Relaxed structures: Fm-3m ScSb(100) on Pm-3m CoGa(110)

2 cells of ScSb(100) on 3 of CoGa(110), with [011] along [1-10]; the film is strained by +2.5% and −3.4% in the plane and +0.5% along its normal. The learned potential PET-MAD placed the film on the substrate, for up to three pairs of terminations. DFT then relaxed up to 6 Å on each side of the interface, with the rest of the substrate held and the rest of the film rigid, and the same atoms of each slab alone.

The interface (18 Co, 18 Ga, 8 Sb and 8 Sc atoms), relaxed in r2SCAN+rVV10:
52
Lattice="0 4.0104 0 -8.5073 0 0 0 0 35.84" pbc="T T F"
Ga -7.092 0.001 7.114
Ga -4.256 0.001 7.114
Ga -1.42 0.001 7.114
Co -5.672 2.005 7.401
Co -2.837 2.005 7.401
Co -0.001 2.005 7.401
Ga -7.09 2.003 9.289
Ga -4.254 2.003 9.289
Ga -1.419 2.003 9.289
Co -5.673 4.008 9.324
Co -2.837 4.008 9.324
Co -0.001 4.008 9.324
Ga -7.09 0 11.281
Ga -4.254 0 11.281
Ga -1.418 0 11.281
Co -5.671 2.005 11.304
Co -2.835 2.005 11.304
Co 0 2.005 11.304
Co -5.671 0.009 13.307
Co -2.834 0.009 13.306
Co 0 0.009 13.306
Ga -7.093 2.014 13.284
Ga -4.249 2.014 13.284
Ga -1.417 2.014 13.274
Ga -7.101 0.019 15.331
Ga -4.241 0.019 15.331
Ga -1.417 0.021 15.338
Co -5.67 2.025 15.264
Co -2.814 2.025 15.263
Co -0.02 2.025 15.263
Ga -7.083 2.023 17.24
Ga -4.258 2.023 17.241
Co -5.67 0.01 17.33
Ga -1.417 2.037 17.341
Co -2.817 0.018 17.354
Co -0.016 0.019 17.353
Sb -1.411 0.18 19.636
Sb -5.665 0.205 19.848
Sc -7.773 2.211 19.927
Sc -3.556 2.211 19.927
Sc -5.663 0.235 22.745
Sc -1.409 0.236 22.721
Sb -7.803 2.241 22.799
Sb -3.523 2.241 22.799
Sb -5.663 0.235 25.651
Sb -1.409 0.235 25.651
Sc -7.788 2.239 25.746
Sc -3.535 2.239 25.746
Sc -5.666 0.242 28.481
Sc -1.412 0.242 28.481
Sb -7.791 2.244 28.788
Sb -3.537 2.244 28.788

The strained slab of Fm-3m ScSb(100) alone (8 Sb and 8 Sc atoms), relaxed in r2SCAN+rVV10:
16
Lattice="0 4.0104 0 -8.5073 0 0 0 0 22.4" pbc="T T F"
Sb -5.655 0.307 6.662
Sb -1.402 0.307 6.662
Sc -7.782 2.312 6.936
Sc -3.529 2.312 6.936
Sc -5.656 0.303 9.665
Sc -1.402 0.303 9.665
Sb -7.782 2.308 9.793
Sb -3.529 2.308 9.793
Sb -5.657 0.293 12.631
Sb -1.403 0.293 12.631
Sc -7.782 2.298 12.726
Sc -3.529 2.298 12.726
Sc -5.66 0.3 15.46
Sc -1.406 0.3 15.46
Sb -7.785 2.302 15.768
Sb -3.531 2.302 15.768
